Relaxed structures from a DFT study of interstitial H in amorphous In-Ga-Zn oxide (In:Ga:Zn = 1:1:4)

They can include metastable forms and reference structures, such as a clean host or a free molecule. Learned potentials proposed many of the starting structures, and made any amorphous part.

A periodic cell (Ga12HIn12O84Zn48, charge +1), relaxed in HSE06:
157
Lattice="12.4607 0 0 0 12.4607 0 0 0 12.4607" pbc="T T T"
O 2.033 2.387 0.016
O 7.542 7.837 0.033
Zn 9.401 10.421 0.009
Zn 5.865 12.135 0.011
Zn 2.316 0.495 0.109
Zn 3.936 3.03 0.061
O 10.909 6.451 0.108
O 2.539 9.962 0.094
Zn 11.453 8.279 0.218
O 7.84 11.635 0.303
Zn 6.963 2.782 0.511
Zn 7.631 5.874 0.45
In 2.415 7.994 0.498
O 11.516 1.613 0.565
O 3.315 4.839 0.674
O 4.14 0.116 0.759
Ga 4.528 6.136 1.111
In 0.175 3.163 1.283
Ga 11.783 0.014 1.356
O 0.588 8.024 1.424
O 5.469 9.881 1.429
Zn 3.744 10.788 1.417
O 8.527 1.94 1.467
O 5.317 2.881 1.508
O 10.106 9.282 1.517
O 1.138 12.076 1.496
O 10.577 3.943 1.671
Zn 8.437 8.321 1.744
O 6.126 5.765 1.774
Ga 10.514 5.801 1.774
O 8.818 6.398 1.974
Zn 8.068 0.159 2.059
O 3.537 7.29 2.203
Zn 4.663 1.184 2.315
Zn 2.801 3.969 2.455
O 0.993 4.757 2.481
H 0.393 9.158 2.522
Zn 5.181 8.423 2.703
O 3.023 2.068 2.887
Zn 0.725 6.873 2.929
O 11.238 12.078 3.033
O 6.205 0.244 3.112
In 9.287 2.975 3.118
Ga 1.377 11.202 3.129
Zn 7.349 6.183 3.249
O 7.182 8.682 3.183
O 3.1 10.619 3.188
Zn 5.764 3.869 3.254
O 0.203 9.793 3.27
Zn 6.696 10.664 3.281
O 11.315 6.301 3.446
In 10.496 10.148 3.43
O 8.6 11.262 3.437
O 0.155 2.408 3.479
O 7.658 4.178 3.579
O 4.023 4.74 3.687
Ga 1.799 1.762 4.162
In 12.272 4.453 4.27
Ga 3.57 6.445 4.251
O 5.119 7.381 4.337
Zn 11.507 0.947 4.385
O 1.819 6.924 4.46
O 1.381 12.449 4.535
O 9.547 1.448 4.58
O 10.325 3.974 4.752
Zn 3.944 10.999 4.838
Zn 5.884 1.151 4.878
O 8.152 6.705 4.944
Zn 10.148 7.072 4.985
O 5.815 10.247 5.035
Zn 8.622 12.273 5.121
O 5.624 3.024 5.192
O 10.526 8.974 5.18
Zn 8.525 4.818 5.277
In 6.673 8.296 5.304
Zn 3.816 3.741 5.59
O 2.19 2.685 5.677
O 4.38 0.242 5.819
O 3.47 5.675 6.142
O 0.423 4.856 6.234
O 2.658 10.494 6.222
O 7.145 0.475 6.316
O 11.917 1.356 6.251
Zn 1.597 6.406 6.33
Ga 1.427 11.864 6.333
In 10.09 2.525 6.426
O 12.351 10.994 6.608
Zn 5.854 11.505 6.552
Zn 12.18 9.123 6.742
O 9.374 11.402 6.718
O 8.438 3.692 6.777
Zn 9.408 9.5 6.813
O 10.057 6.338 6.872
O 6.393 5.544 7.148
O 7.726 8.497 7.112
In 6.467 3.416 7.164
O 4.853 8.02 7.188
In 0.831 2.716 7.292
Ga 4.73 6.208 7.359
Zn 3.815 1.174 7.458
Zn 8.093 6.429 7.462
O 1.279 7.997 7.502
Zn 11.053 12.174 7.501
O 4.367 3.135 7.648
Zn 11.504 5.259 7.601
In 3.219 9.188 7.606
O 1.864 0.625 7.689
Zn 8.275 0.12 7.934
O 11.374 3.4 7.996
O 10.783 8.909 8.132
O 5.198 10.535 8.098
O 9.789 1.299 8.152
Zn 6.268 8.877 8.35
Zn 10.258 7.189 8.755
O 1.828 3.471 9.031
O 3.955 5.798 9.003
O 4.916 0.792 9.118
Ga 3.574 3.98 9.11
O 6.983 3.165 9.203
Zn 0.907 0.086 9.322
O 11.91 6.292 9.37
O 8.604 6.371 9.448
O 11.613 11.61 9.371
Ga 10.578 2.405 9.472
Ga 5.698 11.635 9.477
O 7.495 11.85 9.505
O 2.933 8.912 9.631
In 0.951 7.758 9.656
Zn 10.904 9.891 9.83
O 12.265 1.651 9.987
Ga 5.733 2.172 10.077
Zn 8.221 4.43 10.124
O 6.126 8.182 10.098
Zn 4.141 7.255 10.261
O 10.099 3.87 10.53
O 4.359 3.278 10.641
Zn 8.167 7.886 10.6
Zn 1.091 2.837 10.748
Zn 3.205 10.5 10.769
O 9.409 9.341 10.885
O 1.847 11.916 10.899
Zn 11.208 0.248 10.998
O 9.648 1.37 10.953
Zn 11.284 5.333 11.018
O 12.384 9.017 11.007
Zn 8.113 0.315 11.088
O 5.144 10.841 11.074
O 2.054 6.864 11.19
O 6.454 1.376 11.588
O 0.246 4.244 11.873
Zn 0.689 10.596 11.905
In 5.895 9.008 12.025
O 7.852 4.222 12.056
Zn 1.786 5.237 12.055
O 4.464 7.432 12.196
Zn 9.771 2.778 12.396
O 11.313 11.341 12.413

A periodic cell (Ga12HIn12O84Zn48, charge +1), relaxed in r2SCAN:
157
Lattice="12.4607 0 0 0 12.4607 0 0 0 12.4607" pbc="T T T"
O 1.998 2.357 0.019
Zn 3.844 3.144 0.03
O 7.568 7.78 0.046
Zn 5.879 12.091 0.027
Zn 2.341 0.485 0.129
O 2.535 9.984 0.121
Zn 9.422 10.418 0.069
Zn 11.449 8.369 0.158
O 7.878 11.61 0.292
Zn 1.296 5.588 0.37
Zn 7.534 5.834 0.443
Zn 6.927 2.751 0.515
In 2.398 8.023 0.47
O 11.462 1.498 0.588
O 3.216 4.901 0.694
O 4.158 0.106 0.771
Ga 4.476 6.139 1.13
O 0.529 7.408 1.162
In 0.175 3.014 1.276
O 5.479 9.9 1.391
Ga 11.815 12.391 1.421
O 8.513 1.946 1.463
O 5.275 2.925 1.479
O 10.136 9.204 1.547
Zn 3.739 10.809 1.459
O 1.173 11.999 1.533
O 10.582 3.963 1.617
O 6.087 5.762 1.797
Zn 8.411 8.326 1.758
Ga 10.535 5.798 1.859
O 8.826 6.375 1.923
Zn 8.103 0.154 2.055
O 3.503 7.345 2.197
Zn 4.7 1.203 2.295
O 0.997 4.652 2.321
Zn 2.819 3.909 2.438
Zn 5.102 8.511 2.72
O 3.048 2.023 2.883
O 6.239 0.239 3.084
In 9.328 2.986 3.107
Zn 0.532 7.685 3.131
O 11.332 12.001 3.116
Zn 5.767 3.898 3.234
Zn 7.356 6.198 3.222
O 7.142 8.657 3.176
O 3.105 10.482 3.214
Ga 1.338 11.028 3.17
O 0.218 9.594 3.299
Zn 6.735 10.659 3.292
O 11.324 6.442 3.438
O 8.646 11.243 3.423
O 0.175 2.382 3.488
In 10.577 10.074 3.468
O 7.676 4.191 3.555
O 4.003 4.758 3.673
Ga 1.814 1.699 4.153
In 12.407 4.624 4.193
Ga 3.468 6.465 4.186
Zn 11.549 0.941 4.402
O 1.649 6.749 4.394
O 4.961 7.497 4.357
O 1.417 12.375 4.539
O 9.583 1.454 4.564
O 10.41 4.042 4.699
Zn 5.886 1.162 4.831
Zn 3.946 10.999 4.838
O 8.127 6.707 4.917
Zn 10.112 7.075 5.007
O 5.842 10.276 5.039
O 5.625 3.035 5.149
Zn 8.652 12.275 5.104
Zn 8.556 4.828 5.251
In 6.608 8.278 5.32
O 10.57 8.946 5.265
Zn 3.814 3.76 5.561
O 2.226 2.651 5.659
O 4.392 0.25 5.79
O 3.446 5.705 6.118
O 0.447 4.841 6.239
O 2.67 10.475 6.227
O 7.164 0.521 6.295
O 11.939 1.333 6.27
In 10.137 2.55 6.398
Zn 1.589 6.42 6.358
Ga 1.436 11.85 6.359
Zn 5.875 11.543 6.548
O 12.364 10.988 6.713
O 9.383 11.414 6.716
O 8.466 3.704 6.751
Zn 12.166 9.113 6.765
Zn 9.398 9.516 6.84
O 10.034 6.345 6.872
In 6.484 3.382 7.133
O 6.391 5.528 7.125
O 7.75 8.478 7.092
O 4.909 8.026 7.19
In 0.853 2.731 7.268
Ga 4.73 6.213 7.334
Zn 3.819 1.179 7.432
Zn 11.484 5.257 7.538
Zn 8.075 6.418 7.477
O 1.283 8.003 7.5
Zn 11.059 12.186 7.546
O 4.369 3.135 7.613
In 3.263 9.2 7.643
O 1.882 0.629 7.709
Zn 8.27 0.133 7.926
O 11.384 3.411 8.002
O 9.792 1.304 8.138
O 5.187 10.552 8.074
O 10.768 8.938 8.189
Zn 6.311 8.919 8.332
Zn 10.242 7.203 8.749
O 1.824 3.488 9.022
O 3.952 5.773 8.971
O 4.954 0.798 9.082
Ga 3.577 3.954 9.095
O 6.995 3.158 9.195
O 11.908 6.295 9.31
Zn 0.899 0.158 9.356
Ga 10.581 2.389 9.468
O 8.623 6.348 9.46
Ga 5.707 11.626 9.476
O 11.59 11.679 9.457
O 7.522 11.816 9.498
In 0.964 7.735 9.666
O 2.952 8.861 9.672
Zn 10.976 9.926 9.875
O 12.283 1.719 10.057
Ga 5.748 2.16 10.087
Zn 8.208 4.436 10.091
O 6.433 8.389 10.095
Zn 3.796 7.005 10.393
O 10.078 3.878 10.499
O 4.37 3.274 10.634
Zn 8.254 7.938 10.594
Zn 1.12 2.983 10.776
Zn 11.412 5.209 10.83
Zn 3.202 10.491 10.767
O 1.871 11.931 10.902
O 9.636 1.403 10.967
O 0.015 9.045 11.022
Zn 8.138 0.298 11.076
Zn 11.243 0.335 11.129
O 9.685 9.148 11.089
O 5.121 10.856 11.067
O 1.971 6.748 11.234
O 6.472 1.341 11.591
O 0.208 4.29 11.945
Zn 0.71 10.652 11.92
In 5.905 8.987 11.993
O 7.865 4.19 12.057
H 9.789 6.633 12.237
O 4.474 7.41 12.157
Zn 9.678 2.866 12.367
O 10.718 6.45 12.447
O 11.316 11.292 12.455

A periodic cell (Ga12HIn12O84Zn48, charge +1), relaxed in HSE06:
157
Lattice="12.4607 0 0 0 12.4607 0 0 0 12.4607" pbc="T T T"
O 1.991 2.357 0.028
Zn 3.834 3.153 0.025
O 10.726 6.457 0.011
O 7.567 7.779 0.037
Zn 5.874 12.08 0.013
Zn 2.342 0.483 0.135
O 2.528 9.972 0.117
Zn 9.433 10.424 0.065
Zn 11.474 8.367 0.179
O 7.884 11.622 0.293
Zn 1.292 5.593 0.38
Zn 7.534 5.835 0.444
Zn 6.921 2.752 0.513
In 2.425 8.02 0.466
O 11.467 1.509 0.604
O 3.207 4.903 0.706
O 4.157 0.089 0.774
Ga 4.474 6.131 1.125
O 0.567 7.412 1.167
In 0.174 3.021 1.274
O 5.469 9.869 1.352
Ga 11.822 12.397 1.419
O 8.51 1.957 1.472
O 5.268 2.926 1.478
O 10.14 9.209 1.547
Zn 3.743 10.787 1.458
O 1.171 12.002 1.535
O 10.582 3.965 1.644
Zn 8.415 8.323 1.745
O 6.087 5.773 1.784
Ga 10.535 5.795 1.876
O 8.83 6.377 1.924
Zn 8.094 0.16 2.052
O 3.533 7.356 2.18
Zn 4.69 1.199 2.283
O 0.983 4.639 2.342
Zn 2.812 3.915 2.453
Zn 5.158 8.479 2.696
O 3.051 2.031 2.908
O 6.237 0.246 3.092
In 9.312 2.985 3.111
Zn 0.553 7.691 3.136
O 11.334 12.002 3.108
Zn 5.753 3.881 3.245
Zn 7.36 6.173 3.219
O 7.166 8.692 3.174
O 3.094 10.502 3.212
Ga 1.331 11.036 3.168
O 0.211 9.604 3.289
Zn 6.753 10.683 3.328
O 11.34 6.427 3.444
O 8.662 11.255 3.427
O 0.177 2.38 3.493
In 10.584 10.082 3.458
O 7.665 4.181 3.555
O 4.003 4.765 3.674
Ga 1.811 1.698 4.162
In 12.366 4.578 4.185
Ga 3.506 6.474 4.197
O 5.038 7.444 4.334
Zn 11.542 0.945 4.398
O 1.72 6.848 4.407
O 1.414 12.376 4.545
O 9.584 1.463 4.564
O 10.389 4.031 4.699
Zn 3.93 10.983 4.844
Zn 5.886 1.155 4.858
O 8.137 6.702 4.907
Zn 10.117 7.08 5.011
O 5.827 10.253 5.036
Zn 8.665 12.279 5.111
O 5.621 3.032 5.164
O 10.559 8.956 5.244
Zn 8.543 4.82 5.255
In 6.64 8.28 5.293
Zn 3.807 3.756 5.566
O 2.211 2.655 5.666
O 4.386 0.238 5.797
O 3.458 5.702 6.117
O 0.438 4.861 6.198
O 7.162 0.481 6.288
O 11.929 1.341 6.27
Zn 1.597 6.427 6.329
O 2.669 10.476 6.253
In 10.13 2.547 6.401
Ga 1.439 11.85 6.36
Zn 5.858 11.521 6.543
O 8.446 3.675 6.735
O 12.374 10.991 6.718
O 9.393 11.416 6.723
Zn 12.171 9.123 6.78
Zn 9.403 9.518 6.832
O 10.032 6.337 6.872
In 6.471 3.409 7.143
O 6.391 5.54 7.134
O 7.737 8.486 7.072
O 4.872 8.022 7.201
In 0.847 2.718 7.267
Ga 4.727 6.212 7.338
Zn 3.818 1.168 7.441
Zn 11.498 5.254 7.527
Zn 8.072 6.44 7.488
O 1.278 7.994 7.517
Zn 11.061 12.187 7.546
O 4.371 3.129 7.618
In 3.239 9.187 7.649
O 1.873 0.629 7.707
Zn 8.275 0.138 7.921
O 11.392 3.408 7.986
O 9.791 1.318 8.139
O 5.183 10.552 8.082
O 10.763 8.937 8.184
Zn 6.287 8.913 8.315
Zn 10.258 7.193 8.739
O 1.821 3.475 9.013
O 3.953 5.757 8.969
O 4.951 0.793 9.088
Ga 3.57 3.945 9.088
O 6.974 3.17 9.194
O 11.917 6.293 9.314
Zn 0.9 0.158 9.362
Ga 10.585 2.392 9.464
O 8.628 6.36 9.459
Ga 5.711 11.626 9.473
O 11.593 11.68 9.457
O 7.517 11.838 9.496
In 0.957 7.734 9.676
O 2.933 8.864 9.668
Zn 10.971 9.926 9.87
O 12.279 1.723 10.055
Ga 5.737 2.159 10.082
Zn 8.204 4.436 10.095
O 6.437 8.403 10.085
Zn 3.778 6.997 10.382
O 10.078 3.878 10.485
O 4.358 3.267 10.627
Zn 8.252 7.949 10.588
Zn 1.114 2.984 10.779
Zn 11.402 5.209 10.839
Zn 3.206 10.49 10.772
O 1.872 11.928 10.903
O 9.638 1.407 10.966
O 0.007 9.038 11.022
Zn 8.128 0.314 11.078
Zn 11.238 0.339 11.122
O 9.671 9.168 11.078
O 5.125 10.848 11.056
O 1.967 6.761 11.238
O 6.458 1.346 11.587
Zn 0.711 10.649 11.909
O 0.207 4.295 11.953
In 5.898 8.965 11.974
O 7.869 4.19 12.059
O 4.479 7.387 12.14
H 9.804 6.659 12.274
Zn 9.673 2.858 12.37
O 11.325 11.306 12.453

A periodic cell (Ga12HIn12O84Zn48, charge +1), relaxed in r2SCAN:
157
Lattice="12.4607 0 0 0 12.4607 0 0 0 12.4607" pbc="T T T"
O 1.982 2.356 0.037
Zn 3.808 3.152 0.014
O 10.725 6.433 0.033
Zn 5.868 12.074 0.039
Zn 2.325 0.477 0.131
O 7.57 7.796 0.092
O 2.535 9.969 0.128
Zn 9.431 10.443 0.108
Zn 1.25 5.652 0.318
O 7.876 11.631 0.303
Zn 6.902 2.776 0.514
Zn 7.707 5.846 0.457
In 2.487 8.006 0.498
O 11.458 1.542 0.589
O 3.19 4.92 0.7
O 4.14 0.083 0.774
Ga 4.544 6.093 1.057
O 0.63 7.413 1.155
In 0.17 3.066 1.296
O 5.489 9.905 1.354
Ga 11.804 12.427 1.408
O 8.49 1.966 1.469
O 5.236 2.904 1.468
Zn 3.741 10.78 1.474
O 1.154 11.996 1.531
O 10.152 9.239 1.572
O 10.612 3.979 1.719
O 6.14 5.684 1.726
Ga 10.535 5.853 1.772
Zn 8.47 8.301 1.776
O 8.812 6.368 2.048
Zn 8.107 0.175 2.056
O 3.68 7.328 2.205
Zn 4.667 1.182 2.291
Zn 2.837 3.873 2.407
O 1.039 4.687 2.475
Zn 5.308 8.446 2.643
O 3.022 2.005 2.902
Zn 0.334 7.796 3.026
O 6.217 0.254 3.098
In 9.278 3.006 3.117
O 11.326 12.017 3.101
Zn 5.762 3.839 3.22
O 7.233 8.785 3.192
O 3.075 10.499 3.22
Ga 1.315 11.059 3.177
Zn 7.278 6.159 3.264
Zn 6.727 10.725 3.311
O 11.344 6.439 3.439
O 0.192 9.641 3.418
O 8.643 11.305 3.447
O 0.131 2.367 3.488
H 1.583 6.002 3.529
In 10.532 10.112 3.489
O 7.626 4.171 3.614
O 4.018 4.698 3.669
Ga 3.699 6.447 4.135
Ga 1.779 1.712 4.168
In 12.229 4.495 4.191
O 1.784 6.751 4.151
O 5.284 7.298 4.266
Zn 11.503 0.925 4.412
O 9.555 1.467 4.577
O 1.398 12.391 4.554
Zn 5.874 1.16 4.848
O 10.301 4.035 4.755
Zn 3.925 11.022 4.83
O 8.146 6.721 4.923
Zn 10.119 7.059 5.004
O 5.812 10.276 5.043
Zn 8.631 12.296 5.137
O 5.608 3.024 5.18
Zn 8.483 4.846 5.309
In 6.719 8.343 5.315
O 10.549 8.947 5.27
Zn 3.799 3.74 5.559
O 2.176 2.687 5.665
O 4.372 0.255 5.803
O 3.472 5.786 6.032
O 0.409 4.91 6.167
O 2.659 10.477 6.222
O 7.142 0.518 6.323
O 11.911 1.324 6.27
Zn 1.615 6.379 6.33
In 10.095 2.544 6.421
Ga 1.42 11.844 6.364
Zn 5.852 11.539 6.559
Zn 12.164 9.101 6.744
O 12.355 10.979 6.724
O 9.374 11.421 6.734
O 8.437 3.706 6.801
O 10.038 6.344 6.885
Zn 9.424 9.523 6.868
O 6.392 5.529 7.136
O 4.922 8.052 7.147
O 7.772 8.495 7.123
In 6.458 3.38 7.163
In 0.835 2.687 7.298
Ga 4.746 6.243 7.306
Zn 3.808 1.18 7.447
O 1.297 7.972 7.432
Zn 8.079 6.427 7.506
Zn 11.052 12.194 7.547
O 4.33 3.154 7.602
Zn 11.502 5.268 7.569
In 3.269 9.209 7.634
O 1.866 0.63 7.713
Zn 8.263 0.136 7.951
O 11.39 3.411 7.977
O 5.176 10.553 8.088
O 9.779 1.315 8.158
O 10.79 8.925 8.198
Zn 6.315 8.925 8.345
Zn 10.253 7.19 8.764
O 3.911 5.797 8.912
O 1.802 3.503 9.024
O 4.93 0.814 9.093
Ga 3.553 3.975 9.088
O 6.971 3.169 9.221
O 11.906 6.273 9.345
Zn 0.894 0.141 9.373
O 11.575 11.694 9.444
Ga 10.588 2.407 9.473
O 8.628 6.334 9.468
Ga 5.689 11.641 9.484
O 7.501 11.834 9.517
O 2.939 8.862 9.649
In 0.956 7.717 9.652
Zn 10.984 9.939 9.866
O 12.287 1.724 10.044
Ga 5.726 2.17 10.108
Zn 8.225 4.427 10.106
O 6.515 8.389 10.095
Zn 3.787 7.012 10.36
O 10.098 3.884 10.495
O 4.353 3.308 10.628
Zn 8.324 7.868 10.682
Zn 1.084 3.012 10.786
Zn 3.184 10.481 10.773
O 1.848 11.91 10.918
O 9.631 1.409 10.969
Zn 11.289 5.316 10.99
O 0.01 9.043 10.985
Zn 8.123 0.319 11.092
Zn 11.235 0.341 11.117
O 9.715 9.165 11.124
O 5.106 10.851 11.06
O 1.995 6.763 11.217
O 6.442 1.345 11.606
O 0.202 4.292 11.975
In 5.935 8.989 11.963
Zn 0.693 10.604 11.96
O 7.914 4.166 12.079
O 4.502 7.395 12.117
Zn 9.677 2.863 12.373
Zn 11.262 8.269 12.418
O 11.314 11.322 12.446

A periodic cell (Ga12HIn12O84Zn48, charge +1), relaxed in HSE06:
157
Lattice="12.4607 0 0 0 12.4607 0 0 0 12.4607" pbc="T T T"
Zn 3.809 3.156 0.011
O 10.767 6.431 0.036
Zn 5.86 12.07 0.027
Zn 2.322 0.471 0.137
O 1.987 2.352 0.05
O 7.56 7.799 0.076
O 2.527 9.952 0.126
Zn 9.434 10.467 0.111
Zn 1.254 5.648 0.318
O 7.876 11.65 0.308
Zn 6.907 2.776 0.516
Zn 7.699 5.85 0.452
In 2.503 7.997 0.49
O 11.472 1.548 0.609
O 3.199 4.916 0.709
O 4.137 0.074 0.78
Ga 4.546 6.09 1.064
O 0.68 7.389 1.168
In 0.173 3.071 1.303
O 5.472 9.883 1.325
Ga 11.816 12.428 1.411
O 8.498 1.98 1.48
O 5.242 2.909 1.474
Zn 3.735 10.769 1.471
O 1.157 11.99 1.539
O 10.131 9.255 1.571
O 10.623 3.984 1.737
O 6.145 5.71 1.732
Ga 10.556 5.856 1.769
Zn 8.456 8.304 1.761
O 8.835 6.377 2.018
Zn 8.094 0.188 2.062
O 3.685 7.327 2.192
Zn 4.663 1.184 2.282
Zn 2.845 3.882 2.425
O 1.037 4.667 2.492
Zn 5.3 8.45 2.642
O 3.038 2.018 2.938
Zn 0.349 7.796 3.017
O 6.218 0.263 3.104
In 9.29 3.009 3.12
O 11.326 12.015 3.097
Zn 5.764 3.828 3.237
Zn 7.332 6.131 3.241
O 7.225 8.785 3.185
O 3.071 10.509 3.221
Ga 1.315 11.058 3.182
Zn 6.745 10.735 3.34
O 11.35 6.437 3.436
O 0.188 9.643 3.408
O 0.139 2.367 3.495
H 1.587 6.003 3.544
In 10.536 10.116 3.476
O 8.653 11.31 3.453
O 7.636 4.16 3.608
O 4.032 4.714 3.675
Ga 3.702 6.453 4.143
Ga 1.781 1.713 4.181
In 12.224 4.493 4.187
O 1.797 6.754 4.151
O 5.227 7.375 4.301
Zn 11.507 0.93 4.407
O 9.566 1.476 4.576
O 1.398 12.391 4.56
O 10.309 4.029 4.755
Zn 3.925 10.995 4.84
Zn 5.873 1.153 4.873
O 8.145 6.711 4.911
Zn 10.12 7.066 5.003
O 5.819 10.268 5.046
Zn 8.645 12.305 5.142
O 5.609 3.022 5.189
O 10.535 8.957 5.249
Zn 8.492 4.835 5.309
In 6.734 8.338 5.283
Zn 3.796 3.736 5.565
O 2.165 2.688 5.679
O 4.369 0.241 5.81
O 3.472 5.779 6.038
O 0.399 4.934 6.14
O 2.661 10.472 6.242
O 7.144 0.493 6.319
O 11.906 1.323 6.275
Zn 1.619 6.384 6.321
In 10.098 2.544 6.421
Ga 1.427 11.84 6.364
Zn 5.845 11.526 6.558
O 12.369 10.979 6.736
O 9.381 11.425 6.74
O 8.425 3.679 6.782
Zn 12.159 9.109 6.757
O 10.028 6.333 6.88
Zn 9.416 9.526 6.853
O 6.387 5.539 7.133
O 7.753 8.501 7.094
In 6.453 3.404 7.166
O 4.881 8.042 7.196
In 0.834 2.662 7.306
Ga 4.736 6.237 7.313
O 1.289 7.967 7.445
Zn 3.812 1.167 7.456
Zn 8.069 6.449 7.511
Zn 11.055 12.196 7.542
O 4.34 3.145 7.606
Zn 11.509 5.261 7.552
In 3.246 9.2 7.645
O 1.863 0.621 7.715
Zn 8.27 0.145 7.948
O 11.402 3.404 7.964
O 5.173 10.558 8.095
O 9.78 1.331 8.156
O 10.772 8.925 8.189
Zn 6.297 8.924 8.329
Zn 10.263 7.177 8.746
O 3.917 5.772 8.917
O 1.807 3.477 9.021
O 4.934 0.807 9.099
Ga 3.552 3.958 9.084
O 6.955 3.181 9.215
O 11.911 6.274 9.338
Zn 0.894 0.133 9.38
O 11.571 11.698 9.444
Ga 10.594 2.408 9.469
O 8.626 6.353 9.465
Ga 5.695 11.638 9.485
O 7.499 11.856 9.516
O 2.917 8.864 9.648
In 0.949 7.714 9.659
Zn 10.98 9.941 9.85
O 12.286 1.723 10.041
Ga 5.724 2.169 10.1
Zn 8.223 4.432 10.106
O 6.52 8.432 10.09
Zn 3.77 6.999 10.352
O 10.097 3.884 10.479
O 4.348 3.296 10.623
Zn 8.31 7.892 10.67
Zn 1.086 2.999 10.793
Zn 3.185 10.477 10.781
O 1.843 11.903 10.925
O 9.636 1.411 10.971
Zn 11.3 5.304 10.987
O 12.458 9.037 10.97
Zn 8.114 0.337 11.095
Zn 11.235 0.345 11.115
O 9.709 9.183 11.124
O 5.105 10.85 11.055
O 1.99 6.769 11.211
O 6.434 1.353 11.604
O 0.21 4.283 11.982
In 5.918 8.973 11.955
Zn 0.69 10.592 11.952
O 7.915 4.17 12.075
O 4.503 7.374 12.106
Zn 9.674 2.858 12.372
Zn 11.202 8.282 12.375
O 11.322 11.333 12.447

A periodic cell (Ga12HIn12O84Zn48, charge -1), relaxed in r2SCAN:
157
Lattice="12.4607 0 0 0 12.4607 0 0 0 12.4607" pbc="T T T"
Zn 3.917 3.003 0.048
Zn 5.862 12.072 0.047
Zn 2.287 0.438 0.143
O 7.513 7.786 0.051
O 2.569 9.873 0.073
Zn 9.416 10.377 0.063
Zn 11.533 8.214 0.323
O 7.846 11.615 0.336
Zn 7.63 5.81 0.399
O 11.642 1.476 0.507
Zn 6.921 2.721 0.521
In 2.415 7.913 0.596
O 3.295 4.819 0.659
O 4.119 0.052 0.768
Ga 4.561 6.073 1.088
In 0.137 3.095 1.309
O 10.483 3.859 1.449
O 5.479 9.891 1.413
Zn 3.704 10.725 1.437
Ga 11.812 12.378 1.396
O 8.471 1.913 1.498
O 5.28 2.829 1.506
Ga 10.496 5.753 1.517
O 0.602 7.862 1.483
O 1.149 11.886 1.528
O 10.133 9.233 1.566
O 6.151 5.605 1.716
Zn 8.487 8.237 1.734
O 8.788 6.298 1.932
Zn 8.104 0.135 2.092
O 3.701 7.283 2.235
Zn 4.629 1.133 2.32
Zn 2.784 3.92 2.443
O 1.003 4.653 2.443
H 11.417 6.196 2.663
Zn 5.317 8.37 2.669
O 2.988 2.005 2.851
O 11.176 12.077 3.046
O 6.175 0.207 3.109
In 9.296 3.012 3.087
O 7.251 8.741 3.148
Zn 5.768 3.859 3.223
O 3.094 10.522 3.215
Ga 1.332 11.039 3.222
Zn 7.315 6.153 3.269
Zn 6.69 10.678 3.274
Zn 0.696 7.875 3.444
O 0.119 2.366 3.486
In 10.504 10.126 3.506
O 8.59 11.286 3.499
O 7.652 4.179 3.627
O 4.013 4.717 3.646
O 0.144 9.753 3.653
Ga 1.763 1.723 4.143
In 12.335 4.7 4.234
O 5.467 7.102 4.242
Ga 3.726 6.459 4.253
Zn 11.507 0.938 4.389
O 1.363 12.406 4.549
O 9.55 1.497 4.591
O 10.387 4.08 4.643
O 2.234 7.43 4.575
O 12.086 6.768 4.733
Zn 5.858 1.14 4.837
Zn 3.941 10.978 4.843
O 8.318 6.767 4.893
O 5.827 10.206 5.038
O 5.605 3.006 5.151
Zn 8.632 12.319 5.16
Zn 8.613 4.898 5.275
Zn 10.262 7.148 5.259
In 6.797 8.295 5.29
O 10.389 9.1 5.351
Zn 3.798 3.731 5.559
O 2.288 2.534 5.691
O 4.399 0.211 5.806
O 3.487 5.628 6.083
Zn 1.425 6.527 6.096
O 2.656 10.533 6.232
O 7.124 0.542 6.327
O 11.927 1.326 6.26
O 0.583 4.736 6.287
In 10.155 2.58 6.398
Ga 1.392 11.873 6.361
Zn 5.882 11.501 6.546
O 8.467 3.709 6.729
Zn 12.065 9.127 6.699
O 12.357 10.998 6.813
O 9.326 11.463 6.794
O 10.02 6.258 7.029
Zn 9.317 9.572 6.984
In 6.489 3.363 7.104
O 6.399 5.512 7.149
O 4.828 7.994 7.115
O 7.711 8.451 7.182
In 0.882 2.719 7.278
Ga 4.716 6.173 7.316
Zn 3.795 1.17 7.422
Zn 8.073 6.379 7.541
O 1.186 8.012 7.482
In 3.111 9.074 7.503
O 4.387 3.115 7.642
Zn 11.625 5.276 7.575
Zn 11.025 12.201 7.58
O 1.859 0.62 7.736
Zn 8.231 0.218 7.972
O 11.409 3.41 7.984
O 9.782 1.343 8.145
O 5.237 10.526 8.077
O 10.733 8.901 8.214
Zn 6.192 8.833 8.349
Zn 10.247 7.159 8.831
O 3.963 5.787 8.982
O 4.894 0.776 9.104
O 1.857 3.455 9.06
Ga 3.601 3.967 9.111
O 7.013 3.097 9.163
Zn 0.864 0.054 9.348
O 11.95 6.275 9.33
Ga 10.597 2.413 9.456
O 8.564 6.341 9.511
Ga 5.693 11.62 9.47
O 11.536 11.652 9.477
O 7.49 11.895 9.529
O 2.927 8.882 9.582
In 0.938 7.779 9.66
Zn 10.87 9.91 9.902
O 12.27 1.669 9.992
Ga 5.746 2.133 10.068
Zn 8.196 4.405 10.068
O 6.097 8.13 10.091
Zn 4.074 7.219 10.271
O 10.08 3.899 10.446
O 4.413 3.287 10.647
Zn 8.169 7.875 10.63
Zn 3.183 10.454 10.745
Zn 1.118 2.834 10.761
Zn 11.304 5.315 10.93
O 9.298 9.406 10.878
O 1.817 11.864 10.925
O 9.632 1.416 10.99
O 12.349 8.997 11.042
Zn 8.142 0.286 11.137
Zn 11.235 0.326 11.131
O 5.125 10.822 11.061
O 2.045 6.843 11.194
O 6.438 1.326 11.596
O 0.205 4.223 11.882
O 7.852 4.13 12.021
In 5.873 8.982 12.008
Zn 0.692 10.533 11.982
Zn 1.709 5.258 12.133
O 4.459 7.383 12.189
Zn 9.641 2.898 12.317
O 10.705 6.517 12.317
O 11.285 11.275 12.444
O 2.05 2.33 12.45
